Relaxed surfaces of Ni3Sn4 (C2/m)

Miller indices refer to the conventional cell with roughly a = 12.2 Å, b = 4.1 Å, c = 5.2 Å, beta = 105.0°. A slab's termination, or an adsorbate's site, needn't be the most stable one. Unless it was free, the lattice is the bulk crystal's, which may come from another functional.

A (001) slab (12 Ni and 16 Sn atoms), relaxed in HSE06+D4 with the first 14 atoms held:
28
Lattice="2.0299 6.0904 0 -8.1197 0 0 0 0 22.6771" pbc="T T F"
Sn -6.09 1.908 6.029
Sn -2.03 1.908 6.029
Ni -4.06 3.491 6.15
Ni 0 3.491 6.15
Sn -6.09 5.098 6.535
Sn -2.03 5.098 6.535
Ni -4.06 1.347 7.547
Ni 0 1.347 7.547
Sn -4.06 3.711 8.599
Sn 0 3.711 8.599
Sn -6.09 0.89 9.097
Sn -2.03 0.89 9.097
Ni -6.09 5.308 9.239
Ni -2.03 5.308 9.239
Ni -4.07 4.86 10.887
Ni -0.011 4.86 10.887
Sn -6.107 3.198 10.993
Sn -2.048 3.198 10.993
Sn -4.072 0.355 11.521
Sn -0.013 0.355 11.521
Ni -4.078 2.703 12.527
Ni -0.018 2.703 12.527
Sn -4.081 5.015 13.537
Sn -0.021 5.015 13.537
Ni -4.074 0.503 13.972
Ni -0.014 0.503 13.972
Sn -6.103 2.081 13.958
Sn -2.043 2.081 13.958

A (001) slab with H added as an adsorbate (1 H, 12 Ni and 16 Sn atoms), relaxed in HSE06+D4 with the first 14 atoms held:
29
Lattice="2.0299 6.0904 0 -8.1197 0 0 0 0 22.6771" pbc="T T F"
Sn -6.09 1.908 6.029
Sn -2.03 1.908 6.029
Ni -4.06 3.491 6.15
Ni 0 3.491 6.15
Sn -6.09 5.098 6.535
Sn -2.03 5.098 6.535
Ni -4.06 1.347 7.547
Ni 0 1.347 7.547
Sn -4.06 3.711 8.599
Sn 0 3.711 8.599
Sn -6.09 0.89 9.097
Sn -2.03 0.89 9.097
Ni -6.09 5.308 9.239
Ni -2.03 5.308 9.239
Ni -4.071 4.859 10.893
Ni -0.01 4.852 10.896
Sn -6.111 3.201 11.027
Sn -2.039 3.187 11.011
Sn -4.073 0.407 11.489
Sn -0.009 0.36 11.492
Ni -4.075 2.713 12.546
Ni -0.014 2.653 12.581
Sn -3.986 5.011 13.538
Sn -0.112 4.991 13.528
Ni -0.025 0.406 13.95
Ni -4.066 0.52 13.957
Sn -6.096 2.076 14.025
Sn -2.043 2.098 14.029
H -6.116 5.112 14.524
